Relaxed structures: I4/mmm Ba2ZrO4(001) on Fdd2 Sr3P4(100)

3 cells of Ba2ZrO4(001) on 1 of Sr3P4(100), with [1-10] along [001]; the film is strained by −1.3% and −2.2% in the plane and +1.4% along its normal. The learned potential PET-MAD placed the film on the substrate, for up to three pairs of terminations. DFT then relaxed up to 6 Å on each side of the interface, with the rest of the substrate held and the rest of the film rigid, and the same atoms of each slab alone.

The interface (18 Ba, 36 O, 28 P, 21 Sr and 9 Zr atoms), relaxed in r2SCAN+rVV10:
112
Lattice="5.837 0 0 2.9185 8.6779 0 0 0 60.48" pbc="T T F"
P 2.603 7.118 7.668
P 5.347 0.241 8.811
Sr 5.351 8.123 8.943
Sr 5.458 2.856 9.888
Sr 2.62 6.004 10.29
P 5.632 5.669 11.036
P 0.186 0.192 11.054
P 1.881 1.604 11.47
P 4.3 4.357 12.239
Sr 4.38 1.399 13.29
Sr 7.253 4.29 13.346
Sr 4.444 7.356 13.358
P 4.368 4.319 14.472
P 7.241 7.342 14.629
P 5.782 3.003 15.58
P 5.828 8.658 15.737
Sr 5.815 0 16.889
Sr 2.927 2.921 16.856
Sr 5.845 5.757 16.921
P 2.909 0.02 18.04
P 2.863 5.675 18.197
P 4.322 1.336 19.148
P 7.287 4.359 19.305
Sr 1.467 1.418 20.424
Sr 4.356 4.339 20.456
Sr 7.304 7.26 20.489
P 7.287 4.319 21.608
P 4.322 7.342 21.765
P 2.863 3.003 22.716
P 8.746 8.658 22.873
Sr 2.897 0 24.024
Sr 5.845 2.921 23.991
Sr 2.927 5.757 24.057
P 5.828 0.02 25.175
P 5.782 5.675 25.333
P 1.404 1.336 26.283
P 4.368 4.359 26.441
Sr 4.387 1.418 27.543
Sr 7.258 4.307 27.576
Sr 4.365 7.251 27.607
P 4.345 4.329 28.766
P 7.236 7.332 28.874
P 5.762 2.962 29.912
P 5.833 8.673 29.986
Sr 2.825 2.93 31.025
Sr 5.84 5.766 31.069
Sr 8.74 8.653 31.162
P 2.869 0.013 32.279
P 4.254 1.546 33.288
O 4.055 1.26 34.921
Ba 7.013 7.055 35.031
Ba 1.173 1.318 35.065
Ba 4.006 4.387 35.052
O 6.947 4.36 35.084
O 3.953 7.073 35.131
O 2.585 2.778 37.052
O 5.479 2.787 37.053
Zr 6.95 4.239 37.119
O 5.527 8.594 37.076
O 5.497 5.694 37.239
Zr 4.044 7.149 37.157
O 8.426 8.619 37.158
Zr 4.046 1.357 37.255
O 2.579 5.688 37.267
Ba 1.122 1.362 39.192
Ba 4.038 4.289 39.178
Ba 6.957 7.09 39.178
O 4.02 1.383 39.281
O 6.939 4.157 39.311
O 4.057 7.203 39.338
O 1.117 1.351 41.832
O 4.035 4.244 41.832
O 6.953 7.137 41.832
Ba 4.035 1.355 41.949
Ba 6.954 4.247 41.949
Ba 4.035 7.14 41.949
Zr 1.117 1.353 43.97
O 2.575 2.8 43.971
O 5.492 2.798 43.97
Zr 4.035 4.246 43.97
O 2.574 5.69 43.97
O 5.494 5.693 43.971
Zr 6.954 7.138 43.97
O 5.492 8.583 43.97
O 8.412 8.586 43.971
Ba 4.036 1.355 45.991
Ba 6.954 4.247 45.991
Ba 4.036 7.14 45.991
O 1.117 1.353 46.109
O 4.035 4.246 46.109
O 6.954 7.139 46.109
O 4.032 1.356 48.617
O 6.951 4.248 48.617
O 4.032 7.141 48.617
Ba 1.116 1.356 48.74
Ba 4.034 4.249 48.74
Ba 6.953 7.141 48.74
Zr 4.034 1.354 50.781
O 2.567 2.795 50.776
O 5.491 2.801 50.779
Zr 6.952 4.247 50.781
O 2.573 5.693 50.779
O 5.486 5.687 50.776
Zr 4.034 7.14 50.781
O 5.491 8.586 50.779
O 8.405 8.58 50.776
Ba 1.123 1.358 52.773
Ba 4.041 4.251 52.773
Ba 6.96 7.143 52.773
O 4.03 1.352 52.867
O 6.949 4.245 52.867
O 4.03 7.137 52.867

The strained slab of I4/mmm Ba2ZrO4(001) alone (18 Ba, 36 O and 9 Zr atoms), relaxed in r2SCAN+rVV10:
63
Lattice="5.837 0 0 2.9185 8.6779 0 0 0 32" pbc="T T F"
O 4.004 1.34 7.097
O 6.923 4.233 7.097
O 4.004 7.125 7.097
Ba 1.088 1.348 7.192
Ba 4.007 4.241 7.192
Ba 6.925 7.133 7.192
Zr 4.005 1.344 9.184
O 2.545 2.788 9.187
O 5.465 2.789 9.186
Zr 6.924 4.237 9.184
O 2.547 5.681 9.186
O 5.463 5.681 9.187
Zr 4.005 7.13 9.184
O 5.465 8.574 9.186
O 8.382 8.573 9.187
Ba 1.088 1.345 11.23
Ba 4.006 4.238 11.23
Ba 6.925 7.131 11.23
O 4.005 1.342 11.342
O 6.923 4.235 11.342
O 4.005 7.127 11.342
O 1.087 1.341 13.862
O 4.006 4.234 13.862
O 6.924 7.127 13.862
Ba 4.006 1.345 13.979
Ba 6.925 4.237 13.979
Ba 4.006 7.13 13.979
Zr 1.087 1.343 16
O 2.546 2.79 16.001
O 5.463 2.788 16
Zr 4.006 4.236 16
O 2.545 5.68 16
O 5.464 5.683 16.001
Zr 6.925 7.128 16
O 5.463 8.573 16
O 8.383 8.575 16.001
Ba 4.006 1.345 18.021
Ba 6.925 4.237 18.021
Ba 4.006 7.13 18.021
O 1.088 1.343 18.139
O 4.006 4.236 18.139
O 6.925 7.128 18.139
O 4.003 1.345 20.647
O 6.922 4.238 20.647
O 4.003 7.131 20.647
Ba 1.087 1.346 20.77
Ba 4.005 4.239 20.77
Ba 6.924 7.131 20.77
Zr 4.004 1.344 22.811
O 2.538 2.784 22.806
O 5.462 2.791 22.809
Zr 6.923 4.237 22.811
O 2.543 5.683 22.809
O 5.457 5.677 22.806
Zr 4.004 7.129 22.811
O 5.462 8.576 22.809
O 8.375 8.57 22.806
Ba 1.093 1.348 24.803
Ba 4.012 4.24 24.803
Ba 6.931 7.133 24.803
O 4.001 1.342 24.897
O 6.92 4.234 24.897
O 4.001 7.127 24.897
